Relaxed surfaces of Ba3GeO5 (I4/mcm)

Miller indices refer to the conventional cell with roughly a = 7.4 Å, c = 11.7 Å. A slab's termination, or an adsorbate's site, needn't be the most stable one. Unless it was free, the lattice is the bulk crystal's, which may come from another functional.

A (301) slab (30 Ba, 10 Ge and 50 O atoms), relaxed in r2SCAN with the first 35 atoms held:
90
Lattice="7.3187 0 0 -3.6594 17.8338 0 0 0 28.9165" pbc="T T F"
O 2.673 1.592 12.218
Ba 1.33 17.561 12.179
O 4.646 3.697 12.66
Ba 0 8.541 12.668
Ge 3.659 8.541 12.668
O -2.673 13.386 12.675
O 2.673 15.491 13.117
Ba -2.329 17.356 13.156
O 0 11.389 13.264
Ba 2.329 5.421 13.373
O 4.646 7.287 13.412
O 6.332 1.246 13.869
O 2.673 9.391 13.854
Ba 0 14.236 13.861
Ge 3.659 14.236 13.861
O 0.986 3.351 14.31
Ba 5.989 5.216 14.35
O 0 17.083 14.458
Ba 4.99 11.116 14.566
O 2.673 12.981 14.606
O -2.673 15.086 15.047
Ge 0 2.096 15.055
Ba 3.659 2.096 15.055
O 0.986 6.941 15.063
O -0.986 9.045 15.504
Ba 1.33 10.911 15.544
O 3.659 4.943 15.652
O 0.986 0.842 15.8
Ba 2.329 16.81 15.76
O 6.332 2.946 16.241
Ge 0 7.791 16.249
Ba 3.659 7.791 16.249
O -0.986 12.635 16.257
O 0.986 14.74 16.698
Ba -1.33 16.605 16.738
O 1.516 8.497 8.388
O -0.915 10.35 8.376
Ba 1.078 12.243 8.508
Ge 0.088 9.157 9.175
Ba 3.848 9.498 9.161
O -1.346 14.324 9.3
O 3.198 11.818 9.512
O 1.078 16.108 9.586
Ba 2.614 0.173 9.662
Ba 1.332 6.187 9.794
O -0.877 7.772 9.779
Ge -0.053 14.966 10.285
O 4.758 1.955 10.401
Ba 3.606 15.132 10.386
O 0.676 10.11 10.561
O 2.684 4.086 10.675
O -3.194 17.719 10.706
Ba 5.009 5.942 10.884
O 0.85 13.549 10.862
Ba -1.435 11.899 10.967
Ge 3.681 2.839 11.455
O 2.716 7.593 11.468
O -0.792 15.917 11.588
Ba -0.028 2.657 11.679
O -0.097 5.428 11.722
O 4.628 9.732 11.817
Ba 2.224 11.646 12.048
O 3.673 10.872 16.795
Ba 1.449 4.627 17.018
O -0.998 6.548 16.97
O 4.324 0.587 17.088
O 1.061 8.697 17.311
Ba 3.65 13.559 17.303
Ge -0.007 13.489 17.469
O 1.133 12.317 18.123
O 3.214 16.408 18.064
Ba 5.204 4.45 18.172
Ba -1.437 10.418 18.212
O 2.97 6.096 18.281
O 3.095 2.833 18.497
O -1.122 14.327 18.508
Ba 0.154 1.233 18.651
Ge 3.765 1.213 18.667
O 2.514 0.065 19.11
O 4.246 8.49 19.062
O 0.322 4.027 19.253
Ba 2.098 10.149 19.359
Ba 1.193 16.17 19.352
O 5.143 1.006 19.731
Ge 3.527 7.012 19.698
Ba -0.356 7.284 20.003
O -0.1 9.657 20.049
O 4.695 5.897 20.395
Ba 2.224 4.32 20.611
O 2.114 7.123 20.718
